NaLi2BaAlSe4 (P-42m)

NaLi2BaAlSe4 was modelled from Na3BaAlSe4 (P-43m; itself a randomly generated crystal) by replacing 66.7% of the Na by Li in an ordered pattern.

The geometry is from PBEsol (VASP, 520 eV cutoff) under symmetry constraints. Values from the machine-learned potential PET-OMAD-S and revPBE (GPAW) follow a separate relaxation.

A machine-learned potential finds that this structure, once disturbed, distorts and gains at least 275 meV per atom.

Property | PBEsol | PET-OMAD-S | revPBE
Band gap (eV) | 2.26 | n/a | 2.26
Formation energy (eV/atom) | −0.953 | −0.956 | −0.966
Volume per atom (Å³) | 27.06 | 26.95 | 28.70
Mean static permittivity | 9.3 | n/a | n/a
Harmonic-mean electron mass (m_e) | 0.397 | n/a | 0.441
Mean electronic permittivity | 5.09 | n/a | n/a

In PBEsol the gap is indirect; the valence edge is mainly Se p.

At 0 K, PBEsol finds it unstable against strain, though local-orbital LDA in the program SIESTA finds no imaginary vibration at the zone centre.

Tetragonal, P-42m (No. 111), with a = 6.228 Å, c = 6.279 Å
Li 2e (0, 1/2, 0)
Na 1c (0, 0, 1/2)
Al 1b (1/2, 1/2, 1/2)
Se 4n (0.283, 0.283, 0.260)
Ba 1a (0, 0, 0)

Al has 4 Se at 2.43 Å.

Computing times, on virtual CPUs of a shared server
Method | k-points | One run
PBEsol (VASP) | 4×4×4 | not given
revPBE (GPAW) | 4×4×4 | 60 s on 2 CPUs
PET-OMAD-S | n/a | under 1 s on 1 CPU
One run is the wall time to compute the 9-atom cell from scratch, at fixed geometry with those k-points, plus any analysis of its bands, orbitals and charges, which differs between methods.